Relaxed crystal structures

CoF2 (P42/mnm), relaxed in r2SCAN:
{"group": "P4_2/mnm", "cell": {"a": 4.664, "c": 3.185}, "sites": [["Co", "2a", 0, 0, 0], ["F", "4f", 0.3039, 0.3039, 0]]}

ZnO (P42/mmc), relaxed in r2SCAN:
{"group": "P4_2/mmc", "cell": {"a": 2.971, "c": 5.356}, "sites": [["Zn", "2c", 0, 0.5, 0], ["O", "2e", 0, 0, 0.25]]}
